Relaxed surfaces of Tm4As3Se (I4/mmm)

Miller indices refer to the conventional cell with roughly a = 5.7 Å, c = 11.5 Å. A slab's termination, or an adsorbate's site, needn't be the most stable one. Unless it was free, the lattice is the bulk crystal's, which may come from another functional.

A (001) slab (6 As, 2 Se and 8 Tm atoms), relaxed in RPBE with the first 8 atoms held:
16
Lattice="5.7756 0 0 0 5.7756 0 0 0 24.0215" pbc="T T F"
As 0 0 6.216
Se 2.888 2.888 6.272
Tm 2.888 0 6.563
Tm 0 2.888 6.563
Tm 0 0 9.228
As 2.888 0 9.287
As 0 2.888 9.287
Tm 2.888 2.888 9.347
Se 0 0 12.134
Tm 2.888 0 12.186
Tm 0 2.888 12.186
As 2.888 2.888 12.151
Tm 0 0 14.947
Tm 2.888 2.888 14.916
As 2.888 0 15.137
As 0 2.888 15.137

A (001) slab with N added as an adsorbate (6 As, 1 N, 2 Se and 8 Tm atoms), relaxed in RPBE with the first 8 atoms held:
17
Lattice="5.7756 0 0 0 5.7756 0 0 0 24.0215" pbc="T T F"
As 2.888 0 6.377
As 0 2.888 6.377
Tm 0 0 6.546
Tm 2.888 2.888 6.588
Se 0 0 9.347
Tm 2.888 0 9.347
Tm 0 2.888 9.347
As 2.888 2.888 9.347
As 0.024 2.91 12.22
Tm 2.914 2.862 12.211
As 2.866 5.752 12.22
Tm 5.763 0.012 12.319
Se 3.047 2.728 15.09
Tm 0.138 3.107 15.113
Tm 2.669 5.638 15.113
As 5.55 0.225 15.312
N 1.003 4.773 16.133

A (001) slab with N added as an adsorbate (6 As, 1 N, 2 Se and 8 Tm atoms), relaxed in RPBE with the first 8 atoms held:
17
Lattice="5.7756 0 0 0 5.7756 0 0 0 24.0215" pbc="T T F"
As 0 0 6.216
Se 2.888 2.888 6.272
Tm 2.888 0 6.563
Tm 0 2.888 6.563
Tm 0 0 9.228
As 2.888 0 9.287
As 0 2.888 9.287
Tm 2.888 2.888 9.347
Se 5.751 0.011 12.139
As 2.899 2.866 12.161
Tm 5.775 2.896 12.202
Tm 2.86 5.753 12.247
As 2.734 5.651 15.002
Tm 3.098 2.767 15.095
Tm 5.624 0.26 15.156
As 0.202 3.117 15.166
N 4.8 1.963 16.146

A (001) slab (9 As, 3 Se and 12 Tm atoms), relaxed in r2SCAN with the first 8 atoms held:
24
Lattice="5.6977 0 0 0 5.6977 0 0 0 29.5959" pbc="T T F"
Tm 2.849 2.849 13.346
As 2.849 0 13.401
As 0 2.849 13.401
Tm 0 0 13.456
As 0 0 16.25
Tm 2.849 0 16.25
Tm 0 2.849 16.25
Se 2.849 2.849 16.25
As 2.849 0 7.641
As 0 2.849 7.641
Tm 0 0 7.778
Tm 2.849 2.849 7.822
Se 0 0 10.558
Tm 2.849 0 10.553
Tm 0 2.849 10.553
As 2.849 2.849 10.558
Tm 0 0 19.043
As 2.849 0 19.079
As 0 2.849 19.079
Tm 2.849 2.849 19.157
Tm 2.849 0 21.782
Tm 0 2.849 21.782
Se 0 0 22.043
As 2.849 2.849 22.103
